Hexagonal LiGeSb from first principles

LiGeSb was built from NaGeSb (P63mc; itself a constructed crystal) by replacing Na by Li.

Method
The DFT code relaxed the cell in r2SCAN, with the DFT code's soft PAW datasets, plane waves to 500 eV, Gaussian smearing of 0.1 eV. A copy was also relaxed with PBEsol and the machine-learned potential MACE-MPA-0.

Computing times, on virtual CPUs of a shared Intel Xeon server
Method | k-points | One run
r2SCAN | 11×11×3 | 1.8 min on 1 CPU
PBEsol | 11×11×3 | 49 s on 1 CPU
r2SCAN+SOC | 11×11×3 | 3 min on 1 CPU
HSE06 | 10×10×3 | 3 min on 4 CPUs
HISS | 10×10×3 | 3.4 min on 4 CPUs
MACE-MPA-0 | n/a | under 1 s on 1 CPU
One run is the wall time to compute the 6-atom cell from scratch, at fixed geometry with those k-points, plus any analysis of its bands, orbitals and charges, which differs between methods.

The density of states is a broadened average over interpolated bands, and can be 20% or more from the value at the Fermi level itself.

Structure
data_LiGeSb
_symmetry_space_group_name_H-M 'P63mc'
_symmetry_Int_Tables_number 186
_cell_length_a 4.013
_cell_length_b 4.013
_cell_length_c 10.396
_cell_angle_alpha 90
_cell_angle_beta 90
_cell_angle_gamma 120
loop_
_atom_site_label
_atom_site_fract_x
_atom_site_fract_y
_atom_site_fract_z
Li1 0.3333 0.6667 0.008
Ge1 0 0 0.1674
Sb1 0.3333 0.6667 0.3012

Properties
Property | r2SCAN | PBEsol | MACE-MPA-0
Formation energy (eV/atom) | −0.208 | −0.177 | −0.166
Volume per atom (Å³) | 24.16 | 23.01 | 24.30
Bulk modulus (GPa) | n/a | 28 | 29
Density of states at E_F (states/eV per atom) | 0.11 | 0.18 | n/a
Shear modulus (GPa) | n/a | 15 | 11
Debye temperature from elasticity (K) | n/a | 206 | 179
Highest phonon at Γ (cm⁻¹) | 296 | 297 | 244

It has no band gap in r2SCAN, and the states at the Fermi level are mainly Ge p and Sb p. It has none in HSE06 either.

Stability
At 0 K, r2SCAN finds no imaginary vibration at the zone centre.